Relaxed structures from a DFT study of these cases:
- bis(cyclopentadienyl)dimethylhafnium adsorbed on β-Si3N4(0001) with 6.0 OH and 6.0 NH per nm²
- the reaction O-H* + HfCp2Me2 → O-Hf(C5H5)2Me* + CH4 (HfCp2Me2 = bis(cyclopentadienyl)dimethylhafnium) on β-Si3N4(0001) with 6.0 OH and 6.0 NH per nm²
- the reaction O-H* + HfCp2Me2 → O-Hf(C5H5)Me2* + CpH (HfCp2Me2 = bis(cyclopentadienyl)dimethylhafnium) on β-Si3N4(0001) with 6.0 OH and 6.0 NH per nm²

They can include metastable forms and reference structures, such as a clean host or a free molecule. Learned potentials proposed many of the starting structures, and made any amorphous part.

A slab (C12H52HfN60O9Si45), relaxed in r2SCAN+rVV10 with the first 60 atoms held:
179
Lattice="13.1581 0 0 -6.5791 11.3953 0 0 0 30" pbc="T T F"
H 10.907 0.976 6
H 6.859 1.361 6
H 1.971 1.461 6
H 4.328 4.775 6
H 0.28 5.159 6
H 8.55 5.26 6
H -2.251 8.573 6
H 6.859 8.958 6
H 1.971 9.058 6
H 4.546 1.866 6.36
H -0.657 2.727 6.36
H 9.268 3.005 6.359
H -2.033 5.664 6.36
H 5.922 6.525 6.36
H 2.69 6.803 6.359
H 4.546 9.463 6.36
H -0.657 10.323 6.36
H -3.89 10.602 6.359
N 8.772 0 7.197
Si 10.487 0.212 7.197
Si 7.731 1.378 7.197
Si 1.52 2.207 7.197
N -0.203 2.392 7.197
N 4.609 2.426 7.197
N 8.752 2.779 7.197
N 2.193 3.798 7.197
Si 3.908 4.011 7.197
Si 1.152 5.177 7.197
Si 8.099 6.006 7.197
N -1.97 6.225 7.197
N 6.376 6.19 7.197
N 2.173 6.577 7.197
N -4.386 7.597 7.197
Si -2.672 7.809 7.197
Si 7.731 8.975 7.197
Si 1.52 9.804 7.197
N -0.203 9.989 7.197
N 4.609 10.023 7.197
N -4.406 10.375 7.197
N 4.386 0 8.649
N 10.985 1.02 8.649
N 1.97 1.372 8.649
N 6.782 1.406 8.649
Si 5.059 1.591 8.649
Si -1.152 2.42 8.649
Si 9.251 3.586 8.649
N -2.193 3.798 8.649
N 4.406 4.818 8.649
N 0.203 5.205 8.649
N 8.549 5.171 8.649
Si -1.52 5.39 8.649
Si 5.427 6.218 8.649
Si 2.672 7.384 8.649
N 4.386 7.597 8.649
N -2.173 8.617 8.649
N 1.97 8.969 8.649
N 6.782 9.003 8.649
Si 5.059 9.188 8.649
Si -1.152 10.017 8.649
Si -3.908 11.183 8.649
N 8.768 -0.001 10.116
Si 10.488 0.202 10.096
Si 7.738 1.39 10.098
Si 1.504 2.209 10.099
N -0.221 2.398 10.097
N 4.611 2.406 10.101
N 8.76 2.794 10.098
N 2.193 3.798 10.123
Si 3.914 3.996 10.099
Si 1.164 5.192 10.099
Si 8.085 6.007 10.097
N -1.962 6.209 10.099
N 6.36 6.191 10.099
N 2.19 6.591 10.102
N -4.382 7.595 10.119
Si -2.663 7.796 10.097
Si 7.74 8.982 10.1
Si 1.505 9.805 10.102
N -0.221 9.996 10.099
N 4.616 10.011 10.1
N -4.396 10.387 10.104
N 10.964 1.021 11.536
N 8.524 5.176 11.548
N -2.155 8.592 11.548
N 1.937 1.373 11.553
N 6.796 1.433 11.551
Si 5.076 1.586 11.566
Si -1.174 2.408 11.554
Si 9.246 3.606 11.558
N 4.418 4.789 11.553
N 0.225 5.23 11.551
Si -1.494 5.385 11.559
Si 5.415 6.202 11.561
Si 2.672 7.409 11.568
N 1.942 8.974 11.555
N 6.803 8.998 11.553
Si 5.078 9.192 11.566
Si -1.159 10.007 11.564
Si -3.918 11.199 11.569
N -2.194 3.805 11.653
N 4.392 7.596 11.656
N -2.198 11.393 11.665
N 4.582 10.083 12.921
Si 10.469 0.228 13.008
Si 7.733 1.37 13.015
Si 1.521 2.222 13.013
N -0.178 2.431 12.957
N 4.561 2.438 12.97
N 8.76 2.746 12.97
Si 3.89 4.014 13.019
Si 1.157 5.162 13.019
Si 8.12 6.016 13.013
N -2.006 6.234 12.968
N 6.416 6.214 12.968
N 2.186 6.533 12.971
Si -2.675 7.811 13.007
Si 7.727 8.948 13.012
Si 1.552 9.819 13.029
N -0.162 10.027 12.97
N -4.404 10.328 12.986
N 8.771 0.012 13.139
N -4.37 7.595 13.144
N 2.191 3.797 13.154
H 9.536 2.64 13.623
H -0.492 3.135 13.624
H -2.48 5.612 13.622
H 2.949 6.459 13.643
H 6.105 6.927 13.627
H -3.622 10.231 13.635
H -0.463 10.748 13.627
H 4.13 1.812 13.65
H 4.666 9.577 13.794
H 1.859 0.425 14.214
H 11.851 1.376 14.25
H 8.462 4.235 14.23
H 5.274 5.191 14.23
H -0.554 5.763 14.24
H -1.289 9.021 14.179
O 10.926 1.09 14.32
O 6.782 1.329 14.336
O 2.001 1.382 14.328
H 6.03 1.937 14.307
O 4.36 4.876 14.326
O 0.176 5.129 14.325
O 8.639 5.187 14.322
H 1.836 8.044 14.274
O -2.19 8.669 14.312
O 6.677 8.882 14.269
O 2.012 8.994 14.355
H 7.085 9.034 15.139
H -1.852 10.92 15.638
H 3.906 1.092 15.838
H -4.269 9.183 16.014
H -5.326 10.64 16.112
C 4.492 0.325 16.351
H 5.448 0.773 16.639
H -2.07 8.197 16.741
C -4.816 9.857 16.684
H 1.757 1.964 16.887
H 7.587 9.278 17.226
H -0.258 9.954 17.624
C -2.048 8.642 17.724
C 1.987 1.597 17.876
Hf -3.28 10.835 18.023
C -1.102 9.582 18.183
H 0.252 0.287 18.337
H 3.965 2.523 18.287
C 1.204 0.7 18.633
C 3.16 1.881 18.61
H -3.851 7.78 18.698
C -2.996 8.437 18.752
C -1.473 9.976 19.49
C 1.9 0.41 19.829
C 3.11 1.151 19.818
C -2.644 9.257 19.846
H -0.944 10.678 20.115
H 3.857 1.158 20.597
H -5.022 11.158 20.621
H -3.167 9.324 20.786

A slab (C12H52HfN60O9Si45), relaxed in r2SCAN+rVV10 with the first 60 atoms held:
179
Lattice="13.1581 0 0 -6.5791 11.3953 0 0 0 30" pbc="T T F"
H 10.907 0.976 6
H 6.859 1.361 6
H 1.971 1.461 6
H 4.328 4.775 6
H 0.28 5.159 6
H 8.55 5.26 6
H -2.251 8.573 6
H 6.859 8.958 6
H 1.971 9.058 6
H 4.546 1.866 6.36
H -0.657 2.727 6.36
H 9.268 3.005 6.359
H -2.033 5.664 6.36
H 5.922 6.525 6.36
H 2.69 6.803 6.359
H 4.546 9.463 6.36
H -0.657 10.323 6.36
H -3.89 10.602 6.359
N 8.772 0 7.197
Si 10.487 0.212 7.197
Si 7.731 1.378 7.197
Si 1.52 2.207 7.197
N -0.203 2.392 7.197
N 4.609 2.426 7.197
N 8.752 2.779 7.197
N 2.193 3.798 7.197
Si 3.908 4.011 7.197
Si 1.152 5.177 7.197
Si 8.099 6.006 7.197
N -1.97 6.225 7.197
N 6.376 6.19 7.197
N 2.173 6.577 7.197
N -4.386 7.597 7.197
Si -2.672 7.809 7.197
Si 7.731 8.975 7.197
Si 1.52 9.804 7.197
N -0.203 9.989 7.197
N 4.609 10.023 7.197
N -4.406 10.375 7.197
N 4.386 0 8.649
N 10.985 1.02 8.649
N 1.97 1.372 8.649
N 6.782 1.406 8.649
Si 5.059 1.591 8.649
Si -1.152 2.42 8.649
Si 9.251 3.586 8.649
N -2.193 3.798 8.649
N 4.406 4.818 8.649
N 0.203 5.205 8.649
N 8.549 5.171 8.649
Si -1.52 5.39 8.649
Si 5.427 6.218 8.649
Si 2.672 7.384 8.649
N 4.386 7.597 8.649
N -2.173 8.617 8.649
N 1.97 8.969 8.649
N 6.782 9.003 8.649
Si 5.059 9.188 8.649
Si -1.152 10.017 8.649
Si -3.908 11.183 8.649
N 8.772 0 10.121
Si 10.492 0.198 10.097
Si 7.74 1.392 10.099
Si 1.504 2.21 10.098
N -0.221 2.398 10.099
N 4.614 2.407 10.101
N 8.764 2.793 10.102
N 2.192 3.799 10.12
Si 3.913 3.996 10.098
Si 1.159 5.189 10.099
Si 8.085 6.01 10.098
N -1.965 6.207 10.101
N 6.359 6.194 10.099
N 2.185 6.59 10.1
N -4.386 7.599 10.114
Si -2.665 7.796 10.098
Si 7.74 8.988 10.097
Si 1.504 9.807 10.098
N -0.221 9.995 10.1
N 4.611 10.004 10.097
N -4.392 10.389 10.101
N 10.998 0.992 11.548
N 4.416 4.79 11.55
N -2.161 8.591 11.55
N 6.797 9.028 11.545
N 1.943 1.377 11.551
N 6.801 1.423 11.552
Si 5.081 1.586 11.566
Si -1.169 2.407 11.56
Si 9.24 3.609 11.568
N 0.219 5.228 11.551
N 8.524 5.181 11.551
Si -1.504 5.387 11.567
Si 5.414 6.201 11.562
Si 2.665 7.404 11.562
N 1.941 8.973 11.551
Si 5.077 9.18 11.558
Si -1.164 10.001 11.565
Si -3.914 11.202 11.565
N 4.386 0 11.665
N -2.194 3.8 11.662
N 4.385 7.593 11.657
Si 10.471 0.214 13.01
Si 7.737 1.365 13.019
Si 1.536 2.219 13.015
N -0.17 2.423 12.968
N 4.569 2.444 12.971
N 8.749 2.738 12.962
Si 3.891 4.019 13.017
Si 1.155 5.161 13.015
Si 8.111 6.021 13.016
N -2.012 6.242 12.976
N 6.407 6.215 12.97
N 2.181 6.534 12.97
Si -2.692 7.819 13.016
Si 7.728 8.961 13.012
Si 1.537 9.814 13.019
N -0.166 10.016 12.971
N 4.559 10.031 12.958
N -4.407 10.339 12.973
N 2.193 3.799 13.144
N -4.389 7.605 13.121
N 8.774 0 13.154
H 4.115 1.822 13.64
H -0.464 3.163 13.605
H 2.951 6.443 13.633
H 6.103 6.929 13.632
H 4.105 9.41 13.627
H -3.638 10.242 13.637
H -0.473 10.727 13.635
H 9.461 2.747 13.691
H -2.47 5.626 13.651
H 11.882 1.381 14.185
H 5.261 5.203 14.248
H -0.569 5.741 14.236
H 1.861 0.445 14.262
O 10.977 1.047 14.316
O 6.763 1.321 14.331
O 2.046 1.396 14.33
H 6.044 1.97 14.273
O 4.345 4.888 14.322
O 0.176 5.121 14.321
H 1.866 8.037 14.257
O -2.241 8.69 14.32
O 6.75 8.912 14.318
H -1.321 8.994 14.256
O 2.059 8.986 14.325
H 6.031 9.56 14.266
O 8.65 5.278 14.351
H 8.433 4.355 14.517
H -1.559 3.379 15.338
C 10.832 3.739 16.001
H 9.36 2.055 16.056
H 0.099 1.846 16.405
C 9.652 3.041 16.385
H -1.526 5.718 16.631
C -2.308 4.976 16.681
H 11.034 0.384 16.824
C 8.951 3.862 17.299
C -0.332 1.592 17.363
C 9.694 5.046 17.486
C 11.663 0.811 17.589
H 8.027 3.61 17.795
H 9.438 5.855 18.152
Hf 11.134 3.12 18.38
C 0.202 1.954 18.621
H 0.088 5.038 18.67
H 1.079 2.56 18.784
C 11.481 0.702 18.986
C -0.761 4.727 19.289
H 10.671 0.19 19.482
H -1.359 5.624 19.48
C -0.635 1.414 19.62
H 8.88 2.191 19.896
C 9.678 2.922 20.068
H -0.347 4.391 20.246
H 9.189 3.884 20.26
H -0.519 1.55 20.685
H 10.19 2.62 20.987

A slab (C12H52HfN60O9Si45), relaxed in r2SCAN+rVV10 with the first 60 atoms held:
179
Lattice="13.1581 0 0 -6.5791 11.3953 0 0 0 30" pbc="T T F"
H 10.907 0.976 6
H 6.859 1.361 6
H 1.971 1.461 6
H 4.328 4.775 6
H 0.28 5.159 6
H 8.55 5.26 6
H -2.251 8.573 6
H 6.859 8.958 6
H 1.971 9.058 6
H 4.546 1.866 6.36
H -0.657 2.727 6.36
H 9.268 3.005 6.359
H -2.033 5.664 6.36
H 5.922 6.525 6.36
H 2.69 6.803 6.359
H 4.546 9.463 6.36
H -0.657 10.323 6.36
H -3.89 10.602 6.359
N 8.772 0 7.197
Si 10.487 0.212 7.197
Si 7.731 1.378 7.197
Si 1.52 2.207 7.197
N -0.203 2.392 7.197
N 4.609 2.426 7.197
N 8.752 2.779 7.197
N 2.193 3.798 7.197
Si 3.908 4.011 7.197
Si 1.152 5.177 7.197
Si 8.099 6.006 7.197
N -1.97 6.225 7.197
N 6.376 6.19 7.197
N 2.173 6.577 7.197
N -4.386 7.597 7.197
Si -2.672 7.809 7.197
Si 7.731 8.975 7.197
Si 1.52 9.804 7.197
N -0.203 9.989 7.197
N 4.609 10.023 7.197
N -4.406 10.375 7.197
N 4.386 0 8.649
N 10.985 1.02 8.649
N 1.97 1.372 8.649
N 6.782 1.406 8.649
Si 5.059 1.591 8.649
Si -1.152 2.42 8.649
Si 9.251 3.586 8.649
N -2.193 3.798 8.649
N 4.406 4.818 8.649
N 0.203 5.205 8.649
N 8.549 5.171 8.649
Si -1.52 5.39 8.649
Si 5.427 6.218 8.649
Si 2.672 7.384 8.649
N 4.386 7.597 8.649
N -2.173 8.617 8.649
N 1.97 8.969 8.649
N 6.782 9.003 8.649
Si 5.059 9.188 8.649
Si -1.152 10.017 8.649
Si -3.908 11.183 8.649
N 8.772 0.001 10.123
Si 10.493 0.198 10.099
Si 7.74 1.392 10.099
Si 1.51 2.213 10.099
N -0.219 2.395 10.104
N 4.616 2.412 10.098
N 8.768 2.79 10.101
N 2.192 3.803 10.119
Si 3.913 3.998 10.096
Si 1.159 5.192 10.097
Si 8.085 6.006 10.099
N -1.967 6.206 10.1
N 6.359 6.19 10.098
N 2.182 6.592 10.099
N -4.383 7.594 10.116
Si -2.665 7.796 10.102
Si 7.739 8.982 10.096
Si 1.5 9.808 10.098
N -0.224 9.996 10.102
N 4.612 10.006 10.097
N -4.399 10.388 10.099
N 4.413 4.795 11.548
N 0.217 5.233 11.549
N 6.791 8.986 11.536
N 11 0.991 11.555
N 1.965 1.393 11.553
N 6.802 1.432 11.554
Si 5.079 1.589 11.561
Si -1.16 2.402 11.569
Si 9.247 3.603 11.566
N 8.519 5.17 11.551
Si -1.507 5.389 11.566
Si 5.411 6.205 11.557
Si 2.662 7.409 11.559
N -2.163 8.59 11.555
N 1.937 8.976 11.551
Si 5.08 9.176 11.553
Si -1.173 10.005 11.568
Si -3.92 11.198 11.565
N 4.384 0.006 11.656
N -2.189 3.796 11.665
N 4.379 7.594 11.652
N -4.443 10.322 12.921
Si 10.474 0.207 13.015
Si 7.737 1.362 13.02
Si 1.546 2.217 13.011
N -0.161 2.416 12.985
N 4.57 2.45 12.968
N 8.767 2.732 12.971
Si 3.889 4.025 13.013
Si 1.152 5.173 13.008
Si 8.103 6.014 13.014
N -2.025 6.241 12.969
N 6.398 6.216 12.969
N 2.182 6.542 12.968
Si -2.7 7.83 13.029
Si 7.727 8.954 13.008
Si 1.53 9.816 13.019
N -0.172 10.022 12.972
N 4.562 10.026 12.957
N 2.187 3.813 13.144
N 8.762 7.591 13.139
N 8.774 -0.001 13.154
H 4.108 1.824 13.626
H -0.472 3.137 13.637
H -2.494 5.619 13.629
H 2.958 6.443 13.622
H 6.103 6.942 13.621
H 4.108 9.401 13.622
H -0.487 10.722 13.641
H 9.522 2.676 13.654
H -4.049 10.65 13.794
H 11.86 1.388 14.231
H 6.026 1.973 14.23
H 5.259 5.212 14.231
H -0.577 5.774 14.198
H 1.865 8.033 14.241
H 6.039 9.575 14.246
O 10.959 1.037 14.333
O 2.131 1.34 14.266
O 6.755 1.338 14.326
H 8.463 4.254 14.305
O 4.346 4.889 14.322
O 0.173 5.162 14.318
O 8.607 5.211 14.336
O 6.75 8.919 14.319
H -1.305 8.967 14.267
O 2.05 8.983 14.325
O -2.212 8.638 14.356
H 1.8 1.62 15.137
H -1.949 4.193 15.48
H 10.154 2.812 15.855
H 0.726 3.089 15.933
H 0.066 1.428 16.164
C 10.613 3.713 16.268
H 9.813 4.416 16.52
C 0.454 2.321 16.666
H 0.98 5.277 16.822
H 10.598 0.542 16.973
H -1.512 6.229 17.009
H 1.352 2.042 17.228
C 0.351 5.228 17.696
C -0.966 5.721 17.788
C 10.796 0.986 17.937
Hf -1.166 3.222 17.957
H 8.997 2.249 18.265
H 12.804 0.187 18.454
C 9.956 1.899 18.614
C 11.965 0.815 18.708
C 0.682 4.626 18.934
C -1.458 5.419 19.082
H 1.619 4.145 19.172
H -2.44 5.662 19.46
C 10.608 2.302 19.799
C -0.429 4.757 19.794
C 11.861 1.635 19.855
H 10.224 2.993 20.535
H -0.566 1.725 20.643
H -0.492 4.4 20.81

A slab (C12H52HfN60O9Si45), relaxed in r2SCAN+rVV10 with the first 60 atoms held:
179
Lattice="13.1581 0 0 -6.5791 11.3953 0 0 0 30" pbc="T T F"
H 10.907 0.976 6
H 6.859 1.361 6
H 1.971 1.461 6
H 4.328 4.775 6
H 0.28 5.159 6
H 8.55 5.26 6
H -2.251 8.573 6
H 6.859 8.958 6
H 1.971 9.058 6
H 4.546 1.866 6.36
H -0.657 2.727 6.36
H 9.268 3.005 6.359
H -2.033 5.664 6.36
H 5.922 6.525 6.36
H 2.69 6.803 6.359
H 4.546 9.463 6.36
H -0.657 10.323 6.36
H -3.89 10.602 6.359
N 8.772 0 7.197
Si 10.487 0.212 7.197
Si 7.731 1.378 7.197
Si 1.52 2.207 7.197
N -0.203 2.392 7.197
N 4.609 2.426 7.197
N 8.752 2.779 7.197
N 2.193 3.798 7.197
Si 3.908 4.011 7.197
Si 1.152 5.177 7.197
Si 8.099 6.006 7.197
N -1.97 6.225 7.197
N 6.376 6.19 7.197
N 2.173 6.577 7.197
N -4.386 7.597 7.197
Si -2.672 7.809 7.197
Si 7.731 8.975 7.197
Si 1.52 9.804 7.197
N -0.203 9.989 7.197
N 4.609 10.023 7.197
N -4.406 10.375 7.197
N 4.386 0 8.649
N 10.985 1.02 8.649
N 1.97 1.372 8.649
N 6.782 1.406 8.649
Si 5.059 1.591 8.649
Si -1.152 2.42 8.649
Si 9.251 3.586 8.649
N -2.193 3.798 8.649
N 4.406 4.818 8.649
N 0.203 5.205 8.649
N 8.549 5.171 8.649
Si -1.52 5.39 8.649
Si 5.427 6.218 8.649
Si 2.672 7.384 8.649
N 4.386 7.597 8.649
N -2.173 8.617 8.649
N 1.97 8.969 8.649
N 6.782 9.003 8.649
Si 5.059 9.188 8.649
Si -1.152 10.017 8.649
Si -3.908 11.183 8.649
N 8.769 -0.001 10.115
Si 10.488 0.2 10.101
Si 7.739 1.391 10.097
Si 1.506 2.212 10.092
N -0.221 2.392 10.1
N 4.615 2.41 10.099
N 8.766 2.79 10.099
N 2.193 3.802 10.116
Si 3.914 3.998 10.098
Si 1.161 5.191 10.099
Si 8.086 6.007 10.098
N -1.966 6.205 10.102
N 6.36 6.199 10.099
N 2.188 6.59 10.1
N -4.385 7.597 10.123
Si -2.663 7.794 10.1
Si 7.741 8.988 10.096
Si 1.503 9.806 10.097
N -0.223 9.993 10.102
N 4.613 10.007 10.103
N -4.393 10.388 10.101
N 1.965 1.387 11.534
N 6.799 1.43 11.548
N 4.421 4.797 11.546
N 0.221 5.231 11.55
N 8.524 5.171 11.549
N 1.942 8.973 11.548
N 6.799 9.022 11.548
N 10.983 0.995 11.556
Si 5.078 1.588 11.563
Si -1.159 2.394 11.569
Si 9.249 3.601 11.563
Si -1.499 5.378 11.564
Si 5.416 6.208 11.561
Si 2.664 7.404 11.564
N -2.161 8.588 11.554
Si 5.08 9.188 11.566
Si -1.166 10.001 11.567
Si -3.915 11.205 11.564
N 4.386 0 11.665
N -2.189 3.791 11.662
N 4.386 7.601 11.668
N -0.142 2.392 12.941
Si 10.472 0.224 13.027
Si 7.731 1.358 13.014
Si 1.548 2.231 12.991
N 4.576 2.447 12.971
N 8.76 2.733 12.971
Si 3.899 4.024 13.013
Si 1.149 5.157 13.018
Si 8.118 6.012 13.015
N -2.01 6.234 12.97
N 6.414 6.216 12.968
N 2.175 6.538 12.972
Si -2.684 7.812 13.019
Si 7.737 8.952 13.008
Si 1.532 9.816 13.013
N -0.173 10.011 12.977
N 4.58 10.043 12.987
N -4.411 10.333 12.965
N 2.204 3.812 13.129
N -4.382 7.592 13.148
N 2.19 11.393 13.123
H 4.098 1.827 13.627
H 9.525 2.654 13.64
H -2.469 5.613 13.635
H 2.949 6.438 13.629
H 6.113 6.933 13.627
H 4.082 9.421 13.626
H -0.479 10.723 13.641
H -0.542 2.898 13.725
H -3.663 10.289 13.656
H 6.013 1.935 14.243
H 8.441 4.233 14.244
H 5.272 5.2 14.245
H 1.881 8.035 14.231
H 5.995 9.512 14.196
O 6.758 1.316 14.322
O 2.129 1.458 14.301
O 4.355 4.889 14.323
O 0.189 5.125 14.337
O 8.633 5.182 14.324
H -0.544 5.756 14.265
O -2.229 8.66 14.336
O 6.74 8.892 14.305
H -1.321 8.998 14.263
O 2.066 8.986 14.316
H 1.87 0.532 14.382
O 10.864 1.092 14.352
H 11.722 0.954 14.778
H 6.786 10.98 15.657
H -3.071 10.612 15.813
H 0.186 1.359 15.909
H 3.824 0.957 16.027
C 0.132 0.385 16.403
C 3.627 0.019 16.551
H 7.603 8.755 16.636
H 2.292 3.09 16.757
H 12.312 0.288 16.888
H -2.047 11.161 17.116
H -3.078 8.885 17.637
C 7.873 9.105 17.622
C 2.157 2.67 17.743
Hf 1.828 0.167 17.9
H -0.049 2.729 18.007
C -3.98 9.181 18.148
H 4.235 2.17 18.355
C 0.922 2.468 18.397
H 5.907 9.682 18.493
C 3.181 2.175 18.582
C 6.978 9.602 18.6
C -4.059 9.747 19.443
C 1.176 1.826 19.629
C 2.58 1.646 19.745
C -5.427 9.994 19.726
H -3.229 9.933 20.107
H 0.435 1.545 20.361
H 3.095 1.2 20.582
H -5.82 10.404 20.643

A slab (C12H52HfN60O9Si45), relaxed in r2SCAN+rVV10 with the first 60 atoms held:
179
Lattice="13.1581 0 0 -6.5791 11.3953 0 0 0 30" pbc="T T F"
H 10.907 0.976 6
H 6.859 1.361 6
H 1.971 1.461 6
H 4.328 4.775 6
H 0.28 5.159 6
H 8.55 5.26 6
H -2.251 8.573 6
H 6.859 8.958 6
H 1.971 9.058 6
H 4.546 1.866 6.36
H -0.657 2.727 6.36
H 9.268 3.005 6.359
H -2.033 5.664 6.36
H 5.922 6.525 6.36
H 2.69 6.803 6.359
H 4.546 9.463 6.36
H -0.657 10.323 6.36
H -3.89 10.602 6.359
N 8.772 0 7.197
Si 10.487 0.212 7.197
Si 7.731 1.378 7.197
Si 1.52 2.207 7.197
N -0.203 2.392 7.197
N 4.609 2.426 7.197
N 8.752 2.779 7.197
N 2.193 3.798 7.197
Si 3.908 4.011 7.197
Si 1.152 5.177 7.197
Si 8.099 6.006 7.197
N -1.97 6.225 7.197
N 6.376 6.19 7.197
N 2.173 6.577 7.197
N -4.386 7.597 7.197
Si -2.672 7.809 7.197
Si 7.731 8.975 7.197
Si 1.52 9.804 7.197
N -0.203 9.989 7.197
N 4.609 10.023 7.197
N -4.406 10.375 7.197
N 4.386 0 8.649
N 10.985 1.02 8.649
N 1.97 1.372 8.649
N 6.782 1.406 8.649
Si 5.059 1.591 8.649
Si -1.152 2.42 8.649
Si 9.251 3.586 8.649
N -2.193 3.798 8.649
N 4.406 4.818 8.649
N 0.203 5.205 8.649
N 8.549 5.171 8.649
Si -1.52 5.39 8.649
Si 5.427 6.218 8.649
Si 2.672 7.384 8.649
N 4.386 7.597 8.649
N -2.173 8.617 8.649
N 1.97 8.969 8.649
N 6.782 9.003 8.649
Si 5.059 9.188 8.649
Si -1.152 10.017 8.649
Si -3.908 11.183 8.649
N 8.772 0 10.12
Si 10.492 0.197 10.098
Si 7.739 1.391 10.098
Si 1.506 2.211 10.098
N -0.22 2.396 10.099
N 4.614 2.408 10.101
N 8.764 2.792 10.1
N 2.194 3.8 10.115
Si 3.914 3.997 10.099
Si 1.162 5.189 10.097
Si 8.083 6.009 10.098
N -1.968 6.207 10.097
N 6.358 6.196 10.1
N 2.187 6.59 10.101
N -4.386 7.598 10.121
Si -2.666 7.795 10.097
Si 7.74 8.989 10.099
Si 1.505 9.807 10.097
N -0.221 9.995 10.099
N 4.614 10.004 10.102
N -4.394 10.39 10.102
N 10.994 0.993 11.549
N 0.218 5.228 11.545
N 8.521 5.176 11.55
N -2.159 8.589 11.548
N 1.944 8.974 11.549
N 1.944 1.381 11.551
N 6.798 1.429 11.551
Si 5.076 1.589 11.567
Si -1.166 2.404 11.561
Si 9.244 3.606 11.562
N 4.418 4.792 11.55
Si -1.501 5.383 11.558
Si 5.415 6.202 11.565
Si 2.665 7.403 11.565
N 6.802 9.021 11.552
Si 5.081 9.183 11.566
Si -1.168 10.003 11.56
Si -3.918 11.205 11.569
N 4.385 0.001 11.664
N 10.964 3.797 11.656
N 4.387 7.596 11.666
Si 10.472 0.222 13.017
Si 7.736 1.364 13.014
Si 1.529 2.222 13.016
N -0.174 2.419 12.968
N 4.567 2.442 12.977
N 8.76 2.738 12.97
Si 3.887 4.019 13.017
Si 1.149 5.161 13.013
Si 8.117 6.016 13.019
N -2.015 6.235 12.961
N 6.414 6.215 12.972
N 2.17 6.54 12.972
Si -2.686 7.813 13.012
Si 7.737 8.96 13.02
Si 1.539 9.816 13.012
N -0.167 10.018 12.968
N 4.57 10.042 12.971
N -4.407 10.335 12.965
N 8.773 0.002 13.144
N 2.19 3.805 13.124
N -4.383 7.597 13.152
H 9.53 2.645 13.632
H -0.477 3.132 13.631
H -2.473 5.614 13.628
H 2.937 6.446 13.638
H 6.107 6.926 13.636
H 4.115 9.421 13.64
H -0.459 10.761 13.602
H 4.107 1.826 13.651
H -3.686 10.328 13.685
H 11.84 1.404 14.25
H 6.01 1.943 14.23
H -1.28 8.983 14.195
O 10.924 1.09 14.322
O 6.756 1.325 14.319
H 8.448 4.24 14.258
O 4.339 4.89 14.321
O 0.171 5.113 14.318
H 5.258 5.195 14.256
O 8.642 5.188 14.324
H -0.549 5.761 14.263
H 1.858 8.047 14.271
O -2.187 8.65 14.319
O 6.763 8.915 14.33
O 2.054 8.996 14.326
H 6.044 9.565 14.274
O 2.058 1.468 14.35
H 1.849 0.537 14.478
H -1.568 11.054 15.288
C 4.271 0.006 15.988
H -3.708 9.667 16.158
H 0.277 9.7 16.327
H 5.026 2.031 16.528
C -3.436 10.669 16.453
C 4.279 1.259 16.637
H -1.85 8.12 16.819
C -0.111 9.428 17.298
C 2.463 0.09 17.387
C 3.166 1.306 17.503
C -1.221 8.584 17.563
H -4.998 11.209 17.942
H 2.917 2.12 18.167
Hf -1.847 10.866 18.364
H 6.756 1.5 18.499
C 0.44 9.824 18.538
H 1.287 10.477 18.674
C -1.354 8.47 18.964
C 5.96 1.161 19.172
H 5.328 2.031 19.379
H -2.119 7.917 19.487
C -0.333 9.241 19.565
H -3.96 9.853 20.028
H 6.444 0.869 20.111
C -3.198 10.633 20.134
H 2.848 0.174 20.335
H -0.191 9.386 20.625
H -2.616 10.384 21.027
